Relaxed structures from a DFT study of these cases:
- solid In(Me)3; molecular crystal, 8 formula units per primitive cell
- gaseous In(Me)3; 8 formula units per primitive cell

They can include metastable forms, forms that only their symmetry keeps from distorting, and reference structures, such as a clean host or a free molecule. Many lattices were held, and may come from another functional.

The crystal (InC3H9), relaxed in rev-vdW-DF2 with the lattice free:
{"group": "P4_2/n", "origin": 2, "cell": {"a": 12.924, "c": 6.328}, "sites": [["C", "8g", 0.0449, 0.344, 0.7242], ["C", "8g", 0.0683, 0.1566, 0.2628], ["C", "8g", 0.137, 0.642, 0.7643], ["H", "8g", 0.0107, 0.1117, 0.1735], ["H", "8g", 0.0214, 0.6471, 0.1685], ["H", "8g", 0.0812, 0.8951, 0.3676], ["H", "8g", 0.0812, 0.0847, 0.7905], ["H", "8g", 0.0989, 0.2866, 0.7906], ["H", "8g", 0.1039, 0.1098, 0.3884], ["H", "8g", 0.1078, 0.8055, 0.1573], ["H", "8g", 0.127, 0.1887, 0.155], ["H", "8g", 0.1732, 0.7028, 0.8611], ["In", "8g", 0.0064, 0.7081, 0.5865]]}

A free molecule (3 C, 9 H and 1 In atoms), relaxed in rev-vdW-DF2:
13
pbc="F F F"
H -2.293 -1.469 -0.504
H -0.912 -2.211 -1.347
H -1.7 -0.776 -2.048
H 2.211 1.608 -0.508
H 0.748 2.353 -1.199
H 1.546 1.02 -2.067
H -0.148 -1.166 2.514
H -0.595 0.554 2.621
H 1.125 0.097 2.539
In 0.008 -0.004 0
C -1.4 -1.254 -1.106
C 1.29 1.404 -1.07
C 0.12 -0.156 2.176

A free molecule (3 C, 9 H and 1 In atoms), relaxed in rev-vdW-DF2:
13
pbc="F F F"
H -1.861 -2.034 -0.438
H -0.612 -2.06 -1.719
H -1.914 -0.854 -1.782
H 1.886 1.989 -0.404
H 0.643 2.052 -1.689
H 1.926 0.826 -1.765
H -0.57 -0.842 2.615
H -0.5 0.942 2.551
H 1.009 0.005 2.589
In -0.004 -0.012 0.021
C -1.251 -1.409 -1.103
C 1.269 1.382 -1.08
C -0.021 0.015 2.204
